Relaxed crystal structures

GdScO2 (R-3m), relaxed in r2SCAN:
{"group": "R-3m", "cell": {"a": 3.628, "c": 18.293}, "sites": [["Gd", "3a", 0, 0, 0], ["Sc", "3b", 0, 0, 0.5], ["O", "6c", 0, 0, 0.3902]]}

FeSc3O6 (R-3), relaxed in r2SCAN:
{"group": "R-3", "cell": {"a": 8.806, "c": 10.267}, "sites": [["Sc", "18f", 0.0425, 0.2673, 0.2052], ["Fe", "3a", 0, 0, 0], ["Fe", "3b", 0, 0, 0.5], ["O", "18f", 0.0244, 0.2103, 0.4001], ["O", "18f", 0.0275, 0.1879, 0.877]]}

MnSc3O6 (R-3), relaxed in r2SCAN:
{"group": "R-3", "cell": {"a": 8.871, "c": 10.144}, "sites": [["Sc", "18f", 0.0447, 0.2683, 0.2046], ["Mn", "3a", 0, 0, 0], ["Mn", "3b", 0, 0, 0.5], ["O", "18f", 0.0252, 0.2258, 0.4012], ["O", "18f", 0.0298, 0.1815, 0.8834]]}

ScCrTeO6 (P-31c), relaxed in r2SCAN:
{"group": "P-31c", "cell": {"a": 5.049, "c": 9.096}, "sites": [["Sc", "2b", 0, 0, 0], ["Cr", "2c", "1/3", "2/3", 0.25], ["Te", "2d", "2/3", "1/3", 0.25], ["O", "12i", 0.0083, 0.3539, 0.6342]]}

ScCrTeO6 (P321), relaxed in r2SCAN:
{"group": "P321", "cell": {"a": 8.613, "c": 4.671}, "sites": [["Sc", "3e", 0.3641, 0, 0], ["Cr", "3f", 0.6948, 0, 0.5], ["Te", "1a", 0, 0, 0], ["Te", "2d", "1/3", "2/3", 0.5028], ["O", "6g", 0.2147, 0.0995, 0.2271], ["O", "6g", 0.4142, 0.5347, 0.7287], ["O", "6g", 0.224, 0.4506, 0.2806]]}
